Relaxed structures from a DFT study of gaseous YBr2(NH2); name: amidodibromoyttrium

They can include metastable forms and fragments. An ion may have rearranged or come apart. Learned potentials proposed many of the starting structures.

The neutral form of YBr2(NH2) (2 Br, 2 H, 1 N and 1 Y atoms, singlet), relaxed in ωB97X-D3(BJ):
6
pbc="F F F"
Y 0.602 0.079 -0.622
Br -0.117 1.401 -2.748
Br 2.906 -1.033 -0.135
N -0.853 -0.112 0.881
H -1.797 0.256 0.857
H -0.742 -0.591 1.768

The cation of YBr2(NH2) (2 Br, 2 H, 1 N and 1 Y atoms, charge +1, doublet), relaxed in ωB97X-D3(BJ):
6
pbc="F F F"
Y 0.942 0.985 -0.466
Br -0.207 1.267 -2.674
Br 1.899 -1.324 -0.025
N -0.649 -0.037 0.864
H -1.37 -0.627 0.44
H -0.615 -0.263 1.86

The anion of YBr2(NH2) (2 Br, 2 H, 1 N and 1 Y atoms, charge -1, doublet), relaxed in ωB97X-D3(BJ):
6
pbc="F F F"
Y 0.45 -0.398 -0.849
Br 0.312 1.703 -2.503
Br 2.83 -1.108 0.154
N -0.942 -0.117 0.764
H -1.772 0.463 0.755
H -0.879 -0.543 1.68

The neutral form of YBr(NH2) (1 Br, 2 H, 1 N and 1 Y atoms, doublet), relaxed in ωB97X-D3(BJ):
5
pbc="F F F"
Y -0.565 -0.673 -0.989
Br -0.804 1.206 -2.75
N 0.292 -0.253 0.884
H 0.43 -0.918 1.64
H 0.646 0.638 1.215

The cation of YBr(NH2) (1 Br, 2 H, 1 N and 1 Y atoms, charge +1, singlet), relaxed in ωB97X-D3(BJ):
5
pbc="F F F"
Y -0.657 -0.86 -0.872
Br -0.787 0.991 -2.542
N 0.29 -0.194 0.811
H 0.506 -0.69 1.673
H 0.647 0.753 0.93

The anion of YBr(NH2) (1 Br, 2 H, 1 N and 1 Y atoms, charge -1, singlet), relaxed in ωB97X-D3(BJ):
5
pbc="F F F"
Y -0.478 -0.656 -0.98
Br -0.905 1.044 -2.988
N 0.317 -0.171 0.95
H 0.436 -0.909 1.641
H 0.63 0.692 1.377
